Relaxed structures: monolayer BiOI on NbS2

The learned potential PET-MAD placed the sheet on the contact. DFT then relaxed the sheet and the contact's outer planes.

The sheet on a slab of the contact (Bi22I22Nb36O22S72), relaxed in r2SCAN+rVV10:
174
Lattice="3.9845 7.9689 0 -15.9378 11.9534 0 0 0 32.9236" pbc="T T F"
S -0.738 1.771 7.098
S -3.394 3.763 7.098
S -0.295 5.091 7.098
S -6.05 5.755 7.098
S 2.804 6.419 7.098
S -2.952 7.083 7.098
S -8.707 7.748 7.098
S 0.148 8.412 7.098
S -5.608 9.076 7.098
S -11.363 9.74 7.098
S -2.509 10.404 7.098
S -8.264 11.068 7.098
S -14.019 11.732 7.098
S -5.165 12.396 7.098
S -10.92 13.06 7.098
S -7.821 14.388 7.098
S -13.577 15.052 7.098
S -10.478 16.381 7.098
Nb -1.476 3.542 8.655
Nb 1.623 4.87 8.655
Nb -4.132 5.534 8.655
Nb -1.033 6.862 8.655
Nb -6.788 7.526 8.655
Nb 2.066 8.19 8.655
Nb -3.689 8.854 8.655
Nb -9.445 9.518 8.655
Nb -0.59 10.182 8.655
Nb -6.346 10.847 8.655
Nb -12.101 11.511 8.655
Nb -3.247 12.175 8.655
Nb -9.002 12.839 8.655
Nb -14.757 13.503 8.655
Nb -5.903 14.167 8.655
Nb -11.658 14.831 8.655
Nb -8.559 16.159 8.655
Nb -11.216 18.151 8.655
S -0.738 1.771 10.2
S -3.394 3.763 10.2
S -0.295 5.091 10.2
S -6.05 5.755 10.2
S 2.804 6.419 10.2
S -2.952 7.083 10.2
S -8.707 7.748 10.2
S 0.148 8.412 10.2
S -5.608 9.076 10.2
S -11.363 9.74 10.2
S -2.509 10.404 10.2
S -8.264 11.068 10.2
S -14.019 11.732 10.2
S -5.165 12.396 10.2
S -10.92 13.06 10.2
S -7.821 14.388 10.2
S -13.577 15.052 10.2
S -10.478 16.381 10.2
S 0.441 3.284 13.147
S -2.218 5.308 13.123
S 0.873 6.62 13.094
S -7.537 9.28 13.086
S 1.324 9.921 13.142
S -4.419 10.598 13.088
S -1.327 11.934 13.114
S -7.094 12.578 13.113
S -12.844 13.259 13.119
S -3.984 13.896 13.119
S -9.751 14.587 13.107
S -6.662 15.922 13.093
S -12.397 16.55 13.134
S -11.964 19.89 13.094
S -4.851 7.27 13.159
S -1.765 8.599 13.153
S -10.187 11.259 13.16
S -9.296 17.881 13.153
Nb -6.819 7.51 14.647
Nb -6.318 10.787 14.633
Nb -5.93 14.17 14.642
Nb -1.514 3.529 14.67
Nb 1.614 4.889 14.663
Nb -4.123 5.442 14.69
Nb -1.002 6.81 14.681
Nb 2.073 8.109 14.665
Nb -3.689 8.877 14.683
Nb -9.442 9.425 14.66
Nb -0.612 10.192 14.687
Nb -12.139 11.488 14.687
Nb -3.235 12.095 14.668
Nb -9.006 12.857 14.674
Nb -14.761 13.406 14.665
Nb -11.636 14.766 14.678
Nb -8.553 16.07 14.686
Nb -11.245 18.146 14.668
S 0.446 3.281 16.192
S -2.208 5.301 16.243
S -4.875 7.275 16.207
S -1.769 8.596 16.228
S -7.523 9.286 16.192
S 1.339 9.921 16.208
S -4.446 10.612 16.246
S -10.177 11.248 16.209
S -7.069 12.569 16.178
S -12.861 13.263 16.235
S -3.992 13.915 16.178
S -6.638 15.903 16.243
S -12.409 16.551 16.2
S -9.31 17.88 16.222
S -11.967 19.885 16.24
S 0.886 6.619 16.253
S -1.344 11.933 16.267
S -9.75 14.578 16.271
I 0.34 1.188 19.679
I -3.675 5.141 19.683
I 0.322 5.144 19.67
I -11.62 9.148 19.689
I -7.648 9.125 19.723
I -3.666 9.119 19.686
I 0.311 9.117 19.676
I -11.6 13.129 19.69
I -7.648 13.133 19.709
I -3.66 13.093 19.703
I -11.6 17.127 19.692
Bi -1.664 3.161 21.527
Bi -5.649 7.14 21.548
Bi -1.667 7.146 21.528
Bi 2.32 7.143 21.53
Bi -13.613 11.122 21.538
Bi -1.67 11.127 21.537
Bi -13.616 15.109 21.533
Bi -9.627 15.109 21.546
Bi -9.634 11.13 21.554
Bi -5.647 11.126 21.556
Bi -5.652 15.113 21.558
O 0.329 3.16 22.747
O 0.328 7.14 22.747
O 2.32 9.134 22.749
O -3.658 3.154 22.753
O -5.652 5.142 22.764
O -1.666 5.145 22.751
O 2.321 5.155 22.751
O -7.643 7.137 22.775
O -3.66 7.137 22.76
O -9.635 9.134 22.775
O -5.649 9.129 22.77
O -1.668 9.126 22.757
O -11.622 11.131 22.769
O -7.641 11.127 22.778
O -3.659 11.12 22.768
O -13.614 13.128 22.757
O -9.631 13.124 22.771
O -5.65 13.116 22.774
O -11.623 15.116 22.761
O -7.64 15.115 22.776
O -9.628 17.113 22.765
O -11.624 19.101 22.753
Bi 0.327 1.168 23.972
Bi -3.653 5.143 23.977
Bi 0.327 5.151 23.97
Bi -11.627 9.139 23.994
Bi -7.64 9.133 23.994
Bi -3.653 9.127 23.986
Bi 0.329 9.133 23.971
Bi -11.629 13.127 23.986
Bi -7.641 13.118 23.997
Bi -3.655 13.116 23.992
Bi -11.627 17.108 23.977
I -1.663 3.155 25.827
I -5.646 7.134 25.841
I -1.661 7.135 25.83
I 2.319 7.145 25.827
I -13.623 11.137 25.836
I -9.635 11.131 25.846
I -5.647 11.121 25.845
I -1.659 11.117 25.835
I -13.621 15.12 25.83
I -9.638 15.12 25.841
I -5.648 15.11 25.847
